Relaxed surfaces of SmNi2Ge2 (I4/mmm)

Miller indices refer to the conventional cell with roughly a = 4.1 Å, c = 9.8 Å. A slab's termination, or an adsorbate's site, needn't be the most stable one. Unless it was free, the lattice is the bulk crystal's, which may come from another functional.

A (103) slab (6 Ge, 6 Ni and 3 Sm atoms), relaxed in RPBE:
15
Lattice="4.1605 0 0 -2.0802 7.9686 0 0 0 21.9277" pbc="T T F"
Ge 0.001 7.024 8.078
Ni 2.081 1.403 8.165
Ge 0.001 2.407 8.446
Sm 2.08 4.784 8.557
Ni 2.081 7.929 8.893
Ni 0 6.21 10.363
Ge 0 3.833 10.738
Sm 2.08 1.452 10.964
Ge 2.08 7.04 11.19
Ni 2.08 4.663 11.565
Ni -0.001 2.943 13.034
Sm 0 6.088 13.371
Ge -0.001 0.497 13.482
Ni 2.08 1.501 13.763
Ge 2.079 3.849 13.85

A (103) slab with C added as an adsorbate (1 C, 12 Ge, 12 Ni and 6 Sm atoms), relaxed in RPBE with the first 16 atoms held:
31
Lattice="2.0802 7.9686 0 -8.3209 0 0 0 0 21.9277" pbc="T T F"
Ge -4.16 7.024 6.828
Ge 0.001 7.024 6.828
Ni -6.24 1.403 6.915
Ni -2.08 1.403 6.915
Ge -4.16 2.407 7.196
Ge 0.001 2.407 7.196
Sm -6.24 4.784 7.307
Sm -2.08 4.784 7.307
Ni -6.24 7.929 7.643
Ni -2.079 7.929 7.643
Ni -4.16 6.21 9.113
Ni 0 6.21 9.113
Ge -4.161 3.833 9.488
Ge 0 3.833 9.488
Sm -6.241 1.452 9.714
Sm -2.08 1.452 9.714
Ge -2.078 7.124 9.935
Ge -6.242 6.951 9.982
Ni -2.077 4.775 10.145
Ni -6.243 4.461 10.591
C -6.246 3.007 11.837
Ni -4.332 2.931 11.893
Ni 0.16 2.931 11.873
Sm -0.077 6.144 12.125
Sm -4.082 6.162 12.134
Ge -4.103 0.495 12.35
Ge -0.055 0.46 12.255
Ge -2.084 3.857 12.407
Ni -2.067 1.562 12.499
Ni -6.253 1.307 12.553
Ge -6.239 4.373 13.275

A (103) slab (12 Ge, 12 Ni and 6 Sm atoms), relaxed in RPBE with the first 16 atoms held:
30
Lattice="2.0802 7.9686 0 -8.3209 0 0 0 0 21.9277" pbc="T T F"
Ge -4.16 7.024 6.828
Ge 0.001 7.024 6.828
Ni -6.24 1.403 6.915
Ni -2.08 1.403 6.915
Ge -4.16 2.407 7.196
Ge 0.001 2.407 7.196
Sm -6.24 4.784 7.307
Sm -2.08 4.784 7.307
Ni -6.24 7.929 7.643
Ni -2.079 7.929 7.643
Ni -4.16 6.21 9.113
Ni 0 6.21 9.113
Ge -4.161 3.833 9.488
Ge 0 3.833 9.488
Sm -6.241 1.452 9.714
Sm -2.08 1.452 9.714
Ge -6.241 7.037 9.941
Ge -2.08 7.04 9.94
Ni -6.24 4.657 10.323
Ni -2.08 4.662 10.316
Ni -4.165 2.945 11.783
Ni -0.003 2.945 11.782
Sm -4.163 6.092 12.126
Sm -0.002 6.091 12.129
Ge -4.163 0.498 12.231
Ge -0.004 0.498 12.234
Ni -6.244 1.502 12.513
Ni -2.084 1.504 12.513
Ge -6.244 3.849 12.607
Ge -2.085 3.85 12.599

A (103) slab with O added as an adsorbate (12 Ge, 12 Ni, 1 O and 6 Sm atoms), relaxed in RPBE with the first 16 atoms held:
31
Lattice="2.0802 7.9686 0 -8.3209 0 0 0 0 21.9277" pbc="T T F"
Ge -4.16 7.024 6.828
Ge 0.001 7.024 6.828
Ni -6.24 1.403 6.915
Ni -2.08 1.403 6.915
Ge -4.16 2.407 7.196
Ge 0.001 2.407 7.196
Sm -6.24 4.784 7.307
Sm -2.08 4.784 7.307
Ni -6.24 7.929 7.643
Ni -2.079 7.929 7.643
Ni -4.16 6.21 9.113
Ni 0 6.21 9.113
Ge -4.161 3.833 9.488
Ge 0 3.833 9.488
Sm -6.241 1.452 9.714
Sm -2.08 1.452 9.714
Ge -6.243 7.027 9.932
Ge -2.077 7.033 9.961
Ni -6.238 4.621 10.297
Ni -2.083 4.668 10.345
Ni -4.157 2.969 11.772
Ni -0.026 3.049 11.765
Ge -0.018 0.658 12.081
Ge -4.136 0.496 12.223
Sm 0.171 6.139 12.309
Sm -4.338 6.163 12.314
Ni -2.098 1.567 12.529
Ni -6.222 1.455 12.582
Ge -6.242 3.769 12.56
Ge -2.102 3.91 12.613
O -6.232 5.47 13.447
